Relaxed structures: monolayer α-In2Se3 (tetrahedral In down) on Fe(100)

The learned potential PET-MAD placed the sheet on the contact. DFT then relaxed the sheet and the contact's outer planes.

The sheet on a slab of the contact (Fe35In6Se9), relaxed in r2SCAN+rVV10:
50
Lattice="4.0278 0 0 -2.0139 10.4646 0 0 0 30.6672" pbc="T T F"
Fe 0 0 6.215
Fe 2.014 2.093 6.215
Fe 0 4.186 6.215
Fe 2.014 6.279 6.215
Fe 0 8.372 6.215
Fe 2.014 0 7.526
Fe 0 2.093 7.526
Fe 2.014 4.186 7.526
Fe 0 6.279 7.526
Fe 2.014 8.372 7.526
Fe 0 0 8.955
Fe 2.014 2.093 8.955
Fe 0 4.186 8.955
Fe 2.014 6.279 8.955
Fe 0 8.372 8.955
Fe 2.014 0 10.358
Fe 0 2.093 10.358
Fe 2.014 4.186 10.358
Fe 0 6.279 10.358
Fe 2.014 8.372 10.358
Fe 0 0 11.759
Fe 2.014 2.093 11.759
Fe 0 4.186 11.759
Fe 2.014 6.279 11.759
Fe 0 8.372 11.759
Fe 2.012 0.027 13.146
Fe 0.001 2.084 13.152
Fe 2.014 4.159 13.204
Fe 0.001 6.261 13.21
Fe 2.013 8.374 13.156
Fe 2.014 6.272 14.542
Fe 0 8.492 14.48
Fe 0 0.138 14.554
Fe 0.003 4.036 14.578
Fe 2.018 1.926 14.729
Se 2.01 8.474 15.824
Se 2.017 4.183 16.003
In 0 6.274 16.412
Se 0.012 1.457 16.532
In 2.026 0.059 18.118
In 0.011 6.938 19.128
Se 2.025 8.575 19.681
Se 2.025 1.471 20.472
Se 0.013 5.072 20.969
In 0.015 0.191 21.906
In 2.033 3.56 22.482
In 0.017 6.761 23.035
Se 0.016 9.318 23.192
Se 0.018 2.273 23.642
Se 2.031 5.662 24.268
